Trigonal KLiCdO2 from first principles

This crystal was modelled from NaLiCdO2 (P3m1; itself a constructed crystal) by replacing Na by K.

Method
VASP relaxed the cell in r2SCAN, with PBE PAW potentials (Li_sv, O, K_sv, Cd), a 520 eV cutoff, Gaussian smearing of 0.02 eV. That geometry also served for the hybrid HSE06 (Quantum ESPRESSO).

Computing times, on virtual CPUs of a shared Intel Xeon server
Method | k-points | One run
r2SCAN (VASP) | 9×9×4 | not given
MVS (VASP) | 9×9×4 | not given
HSE06 (Quantum ESPRESSO) | 5×5×3 | 3 min on 16 CPUs
DD-RSH-CAM (VASP) | 5×5×3 | not given
RPA@r2SCAN (VASP) | n/a | not given
One run is the wall time to compute the 5-atom cell from scratch, at fixed geometry with those k-points, plus any analysis of its bands, orbitals and charges, which differs between methods. One run of DD-RSH-CAM (VASP) leaves out the run for its permittivity. The RPA's time for a cell covers about twenty starts of its program, on the primitive cell and several k-meshes, which count as one run.

A mobility here is the drift mobility that phonons alone allow, with no impurities, defects or alloy disorder; a Hall mobility can be 0.6 to 2 times that. It is from the Boltzmann equation at the r2SCAN geometry, with bands fitted to a separate HSE06 run and spin–orbit coupling added. The phonons and couplings are PBEsol's, as the program for them takes no meta-GGA. The phonons are adjusted to match the speeds of sound and zone-centre vibrations of r2SCAN (VASP), and PBEsol's permittivity is lowered by a rule tuned to measured ones. In tests with r2SCAN the mobility was 0.7 to 1.2 times the highest measured one for the purest crystals (Si, Ge, GaAs and InP). Across 33 crystals this ratio was typically 1.3, as it was with PBEsol, and between 0.8 and 5 in four cases out of five. A change of under about 10% can be numerical.

Structure
data_KLiCdO2
_symmetry_space_group_name_H-M 'P3m1'
_symmetry_Int_Tables_number 156
_cell_length_a 3.496
_cell_length_b 3.496
_cell_length_c 6.897
_cell_angle_alpha 90
_cell_angle_beta 90
_cell_angle_gamma 120
loop_
_atom_site_label
_atom_site_fract_x
_atom_site_fract_y
_atom_site_fract_z
Li1 0.3333 0.6667 0.3125
O1 0.3333 0.6667 0.7344
O2 0.6667 0.3333 0.2804
K1 0 0 0.9995
Cd1 0.6667 0.3333 0.5977

Properties
Property | Method and value
Band gap (eV) | r2SCAN gives 1.73, HSE06 gives 2.53
Formation energy (eV/atom) | r2SCAN gives −1.496
Volume per atom (Å³) | r2SCAN gives 14.60
Electron mobility at 300 K (mean over directions), in cm²/(V s) | r2SCAN gives 92.5

In r2SCAN the gap is direct; the valence edge is mainly O p; the conduction edge is mainly Cd s, O p and O s. The hybrid DD-RSH-CAM in the program VASP disagrees on the band gap, giving 3.92 eV.

Stability
At 0 K, r2SCAN finds no imaginary vibration at the zone centre. The RPA's numerical error is about 5 meV per atom in a crystal with a clear gap and 15 in one without, or at times three times that, so it doesn't resolve smaller differences. In RPA@r2SCAN (VASP), at the r2SCAN geometry, this crystal's formation energy from the elements is −1.504 eV/atom.